Relaxed crystal structures

LaPt2Al2 (P4/nmm), no spin, relaxed in r2SCAN:
{"group": "P4/nmm", "origin": 2, "cell": {"a": 4.377, "c": 10.215}, "sites": [["La", "2c", 0.25, 0.25, 0.7495], ["Al", "2a", 0.75, 0.25, 0], ["Pt", "2c", 0.25, 0.25, 0.1314], ["Pt", "2b", 0.75, 0.25, 0.5], ["Al", "2c", 0.25, 0.25, 0.3771]]}

YTiPd (P4/nmm), relaxed in r2SCAN:
{"group": "P4/nmm", "origin": 2, "cell": {"a": 4.465, "c": 6.558}, "sites": [["Y", "2c", 0.25, 0.25, 0.3649], ["Ti", "2a", 0.75, 0.25, 0], ["Pd", "2c", 0.25, 0.25, 0.8039]]}

YTiNi (P4/nmm), relaxed in PBEsol:
{"group": "P4/nmm", "origin": 2, "cell": {"a": 4.269, "c": 6.188}, "sites": [["Y", "2c", 0.25, 0.25, 0.372], ["Ti", "2a", 0.75, 0.25, 0], ["Ni", "2c", 0.25, 0.25, 0.8119]]}

YNi (Pnma), no spin, relaxed in r2SCAN:
{"group": "Pnma", "cell": {"a": 7.196, "b": 4.081, "c": 5.473}, "sites": [["Y", "4c", 0.18, 0.25, 0.1314], ["Ni", "4c", 0.0358, 0.25, 0.6183]]}
